Relaxed surfaces of BaSrNiWO6 (F-43m)

Miller indices refer to the conventional cell with roughly a = 8.1 Å. A slab's termination, or an adsorbate's site, needn't be the most stable one. Unless it was free, the lattice is the bulk crystal's, which may come from another functional.

A (111) slab (8 Ba, 8 Ni, 48 O, 8 Sr and 8 W atoms), relaxed in r2SCAN with the first 42 atoms held:
80
Lattice="5.6407 0 0 0 9.7701 0 0 0 34.2233" pbc="T T F"
Ni 2.82 1.628 12.506
Ni 0 6.513 12.506
O 1.359 0.785 13.699
O 4.282 0.785 13.699
Ba 0 3.257 13.656
O 2.82 3.316 13.699
O 1.461 5.67 13.699
O 4.179 5.67 13.699
Ba 2.82 8.142 13.656
O 0 8.201 13.699
W 0 0 14.808
W 2.82 4.885 14.808
O 0 1.569 15.918
O 1.462 4.101 15.918
O 4.179 4.101 15.918
O 2.82 6.454 15.918
O 1.359 8.986 15.918
O 4.282 8.986 15.918
Sr 2.82 1.628 15.959
Sr 0 6.513 15.959
Ni 0 3.257 17.112
Ni 2.82 8.142 17.112
Ba 0 0 18.262
O 2.82 0.059 18.304
O 1.461 2.413 18.304
O 4.179 2.413 18.304
O 0 4.944 18.304
Ba 2.82 4.885 18.262
O 1.359 7.298 18.304
O 4.282 7.298 18.304
W 2.82 1.628 19.414
W 0 6.513 19.414
O 1.462 0.844 20.524
O 4.179 0.844 20.524
O 2.82 3.197 20.524
O 1.359 5.729 20.524
O 4.282 5.729 20.524
O 0 8.082 20.524
Sr 0 3.257 20.565
Sr 2.82 8.142 20.565
Ni 0 0 21.717
Ni 2.82 4.885 21.717
Ni 5.619 9.767 8.499
O 4.11 8.892 8.927
O 0.013 1.723 8.987
Ba 5.631 6.398 8.969
O 1.444 8.841 8.982
Ba 2.813 1.751 9.087
O 1.35 4.049 9.197
O 4.265 4.024 9.197
O 2.836 6.539 9.197
W 5.634 3.315 10.188
W 2.815 8.08 10.17
O 2.796 9.738 11.226
O 1.355 2.42 11.314
O 4.299 2.385 11.312
Sr 2.81 4.841 11.275
O 5.617 4.838 11.345
O 1.452 7.378 11.302
O 4.238 7.446 11.271
Sr 0.008 0.061 11.525
Ba 2.834 1.596 22.776
Ba 5.627 6.527 22.896
O 2.894 6.571 22.889
O 1.44 8.899 22.868
O 4.148 9.01 22.906
O 0.11 1.675 22.983
O 4.234 3.903 22.978
O 1.319 4.119 22.965
W 0.034 3.287 24.118
W 2.798 8.108 24.072
Sr -0.001 9.586 24.904
Sr 2.846 5.053 25.01
O 1.507 7.247 25.038
O 4.192 7.526 25.095
O 1.586 2.795 25.232
O 5.341 4.734 25.153
O 2.573 9.735 25.177
O 4.57 2.14 25.289
Ni 2.888 1.654 25.801

A (110) slab (8 Ba, 8 Ni, 48 O, 8 Sr and 8 W atoms), relaxed in r2SCAN:
80
Lattice="9.7701 0 0 3.2567 9.2116 0 0 0 26.979" pbc="T T F"
O 10.535 2.273 8.018
O 8.91 4.567 8.019
O 7.278 6.879 8.019
O 5.654 9.173 8.019
W 1.602 1.133 9.106
W 8.115 5.739 9.106
Ba 11.306 4.54 9.2
Ba 8.05 9.146 9.2
O 0.003 0.004 9.302
O 3.241 2.291 9.281
O 6.516 4.61 9.302
O 9.755 6.897 9.281
Sr 8.371 2.464 9.459
Ni 4.884 3.453 9.524
Sr 5.114 7.07 9.459
Ni 11.398 8.059 9.524
O 7.274 0.115 10.606
O 5.795 2.214 10.603
O 4.017 4.721 10.606
O 2.538 6.82 10.603
O 2.428 0.057 10.686
O 0.864 2.272 10.686
O 8.941 4.663 10.686
O 7.377 6.877 10.686
Sr 3.134 2.216 11.98
Sr 9.647 6.822 11.98
Ba 0.049 0.035 12.062
O 4.951 0.049 12.055
W 6.51 1.149 12.076
O 8.081 2.259 12.096
Ni 9.778 3.461 12.111
Ba 6.563 4.641 12.062
O 1.694 4.654 12.055
W 3.253 5.754 12.076
O 4.824 6.865 12.096
Ni 6.522 8.066 12.111
O 7.302 0.023 13.361
O 5.713 2.273 13.36
O 4.045 4.629 13.361
O 2.456 6.879 13.36
O 2.417 0.023 13.618
O 0.828 2.273 13.619
O 8.93 4.629 13.618
O 7.341 6.879 13.619
O 0.066 0.049 14.924
Ba 4.934 0.035 14.917
W 1.625 1.149 14.903
O 3.196 2.259 14.883
Ni 4.893 3.461 14.868
Ba 1.678 4.641 14.917
O 6.579 4.654 14.924
W 8.138 5.754 14.903
O 9.709 6.865 14.883
Ni 11.407 8.066 14.868
Sr 8.019 2.216 14.999
Sr 4.762 6.822 14.999
O 7.313 0.057 16.293
O 5.749 2.272 16.293
O 4.056 4.663 16.293
O 2.492 6.877 16.293
O 2.389 0.115 16.373
O 0.91 2.214 16.376
O 8.902 4.721 16.373
O 7.423 6.82 16.376
Sr 3.486 2.464 17.52
Ni 9.769 3.453 17.455
Sr 9.999 7.07 17.52
Ni 6.513 8.059 17.455
O 4.888 0.004 17.677
O 8.126 2.291 17.698
O 1.631 4.61 17.677
O 4.87 6.897 17.698
Ba 6.421 4.54 17.779
Ba 12.935 9.146 17.779
W 6.487 1.133 17.873
W 3.23 5.739 17.873
O 5.65 2.273 18.961
O 4.025 4.567 18.96
O 12.163 6.879 18.961
O 10.539 9.173 18.96

A (111) slab (4 Ba, 4 Ni, 24 O, 4 Sr and 4 W atoms), relaxed in r2SCAN with the first 20 atoms held:
40
Lattice="5.6407 0 0 -2.8204 4.885 0 0 0 33.0726" pbc="T T F"
O 1.359 0.785 12.548
O 4.282 0.785 12.548
Ba 0 3.257 12.506
O 2.82 3.316 12.548
W 0 0 13.657
O 0 1.569 14.767
Sr 2.82 1.628 14.809
O -1.462 4.101 14.767
O 1.462 4.101 14.767
Ni 0 3.257 15.961
Ba 0 0 17.112
O 2.82 0.059 17.154
O 1.461 2.413 17.154
O 4.179 2.413 17.154
W 2.82 1.628 18.263
O 1.462 0.844 19.373
O 4.179 0.844 19.373
O 2.82 3.197 19.373
Sr 0 3.257 19.415
Ni 0 0 20.567
Ba 2.82 1.628 7.899
O 0 1.683 8.072
O -1.363 4.044 8.072
O 1.363 4.044 8.072
W 0 3.257 8.973
Sr 0 0 10.102
O -1.395 2.451 10.265
O 1.395 2.451 10.265
O 0 4.868 10.265
Ni 2.82 1.628 11.326
Ba 2.82 1.628 21.614
O 0 1.671 21.837
O -1.373 4.05 21.837
O 1.373 4.05 21.837
W 0 3.257 22.969
Sr 0 0 23.792
O -1.325 2.491 24.098
O 1.325 2.491 24.098
O 0 4.787 24.098
Ni 2.82 1.628 24.686

A (331) slab (6 Ba, 6 Ni, 36 O, 6 Sr and 6 W atoms), relaxed in r2SCAN with the first 21 atoms held:
60
Lattice="5.6407 0 0 2.8204 12.294 0 0 0 27.5962" pbc="T T F"
Ni 2.82 5.824 11.968
O 2.82 3.812 12.442
Sr 5.641 3.882 12.425
O 4.179 10.018 12.376
O 7.102 10.018 12.376
W 2.82 1.941 12.883
Ba 0 0 13.34
O 2.82 0.07 13.324
O 4.282 6.159 13.39
O 7 6.159 13.39
Ni 5.641 10.353 13.798
O 1.462 2.253 14.206
O 4.179 2.253 14.206
O 5.641 8.341 14.273
Sr 2.82 8.411 14.255
W 5.641 6.47 14.713
Ba 2.82 4.529 15.17
O 5.641 4.6 15.154
O 4.179 10.688 15.221
O 7.102 10.688 15.221
Ni 5.641 2.589 15.629
O 1.406 4.884 7.985
O 4.234 4.884 7.985
O 5.641 7.037 8.725
Ni 5.641 8.818 8.829
Sr 2.82 6.772 8.911
W 5.641 5.016 9.088
Ba 2.82 3.284 9.637
O 5.641 3.177 9.65
O 4.21 9.603 9.682
O 7.072 9.603 9.682
Ni 5.641 1.325 10.368
O 1.353 5.439 10.565
O 4.288 5.439 10.565
O 2.82 11.679 10.619
Sr 5.641 11.529 10.899
W 2.82 9.777 11.023
O 2.82 7.895 11.302
O 1.532 1.591 11.444
O 4.109 1.591 11.444
Ba 5.641 7.633 11.599
O 4.308 6.834 16.012
O 6.973 6.834 16.012
O 5.641 0.588 16.09
Sr 2.82 0.737 16.387
W 2.82 11.039 16.641
O 1.453 2.985 16.977
O 4.188 2.985 16.977
O 2.82 9.054 16.958
Ba 5.641 9.27 17.042
Ni 2.82 7.071 17.2
O 2.82 5.309 17.85
O 4.177 11.344 17.823
O 7.104 11.344 17.823
Sr 5.641 4.863 17.86
W 2.82 3.341 18.548
O 2.82 1.527 18.798
Ba 5.641 1.361 18.961
O 1.394 3.707 19.565
O 4.247 3.707 19.565

A (210) slab (12 Ba, 12 Ni, 72 O, 12 Sr and 12 W atoms), relaxed in r2SCAN with the first 60 atoms held:
120
Lattice="9.7704 0 0 3.2566 14.5644 0 0 0 27.2969" pbc="T T F"
O 5.729 4.747 11.338
O 12.242 12.029 11.338
O 2.413 1.159 11.402
W 1.628 2.913 11.403
O 10.614 4.667 11.403
Ni 9.771 6.554 11.402
O 8.927 8.441 11.402
W 8.142 10.195 11.403
O 7.357 11.949 11.403
Ni 6.514 13.836 11.402
O 7.298 1.079 11.468
O 4.042 8.361 11.468
Ba 0 0 12.295
O 4.944 0.026 12.327
O 3.198 3.614 12.262
Sr 8.142 3.641 12.295
O 1.687 7.309 12.327
Ba 6.513 7.282 12.295
Sr 4.885 10.923 12.295
O 9.711 10.897 12.262
O 0.844 2.562 13.122
O 7.357 9.844 13.122
W 6.513 0.728 13.186
O 5.729 2.483 13.186
Ni 4.886 4.369 13.186
O 4.042 6.256 13.186
W 3.256 8.01 13.186
O 2.472 9.765 13.186
Ni 11.399 11.651 13.186
O 10.555 13.538 13.186
O 8.927 6.177 13.251
O 5.67 13.459 13.251
O 8.083 1.43 14.046
O 4.826 8.712 14.046
Sr 3.256 1.457 14.078
Ba 1.628 5.098 14.078
O 6.573 5.124 14.111
Sr 9.77 8.739 14.078
O 3.316 12.406 14.111
Ba 8.141 12.38 14.078
O 5.729 0.377 14.905
O 2.472 7.66 14.905
O 0.844 0.298 14.97
Ni 9.771 2.185 14.97
O 4.042 3.992 15.035
O 8.927 4.072 14.97
W 8.142 5.826 14.97
O 7.357 7.58 14.97
Ni 6.514 9.467 14.97
O 10.555 11.274 15.035
O 5.67 11.354 14.97
W 4.885 13.108 14.97
O 9.711 6.527 15.829
O 6.454 13.81 15.829
O 1.687 2.939 15.894
Ba 6.513 2.913 15.862
Sr 4.885 6.554 15.862
Ba 3.256 10.195 15.862
O 8.201 10.222 15.894
Sr 11.398 13.836 15.862
O 7.479 5.596 8.065
O 4.222 12.878 8.065
O 4.918 4.467 8.836
Ba 9.842 4.61 8.827
O 11.432 11.749 8.836
Ba 6.585 11.892 8.827
Sr 1.671 0.497 9.094
Sr 8.185 7.779 9.094
W 6.489 5.018 9.504
O 10.511 6.937 9.499
W 3.233 12.3 9.504
O 7.254 14.219 9.499
O 7.322 3.27 9.577
O 5.709 6.953 9.624
O 4.065 10.552 9.577
O 12.222 14.235 9.624
O 2.326 3.196 9.668
O 8.84 10.478 9.668
Ni 8.225 1.449 9.841
Ni 4.968 8.731 9.841
Ba 4.835 2.098 10.36
Ba 11.348 9.38 10.36
O 9.811 2.237 10.503
O 6.554 9.519 10.503
Sr 3.391 5.683 10.596
O 8.068 5.747 10.599
O 4.811 13.029 10.599
Sr 9.905 12.966 10.596
Ni 4.925 0.024 16.638
Ni 1.668 7.306 16.638
O 3.989 1.854 16.713
O 2.411 5.419 16.716
O 7.451 5.497 16.738
O 10.502 9.137 16.713
O 8.924 12.701 16.716
O 4.194 12.779 16.738
W 3.259 3.67 16.867
W 9.773 10.952 16.867
O 9.114 1.878 16.988
O 5.857 9.16 16.988
Sr 9.838 4.205 17.411
Sr 6.581 11.487 17.411
Ba 1.655 0.807 17.646
O 4.829 4.377 17.568
Ba 8.168 8.089 17.646
O 11.342 11.66 17.568
O 6.453 0.72 17.723
O 3.196 8.002 17.723
Ni 6.435 5.001 18.305
O 5.745 7.001 18.342
Ni 3.178 12.283 18.305
O 12.259 14.283 18.342
O 2.283 3.279 18.359
O 7.543 3.29 18.414
O 4.285 10.572 18.414
O 8.796 10.561 18.359
W 7.954 1.345 18.518
W 4.697 8.627 18.518
O 8.008 1.352 20.236
O 4.752 8.635 20.236
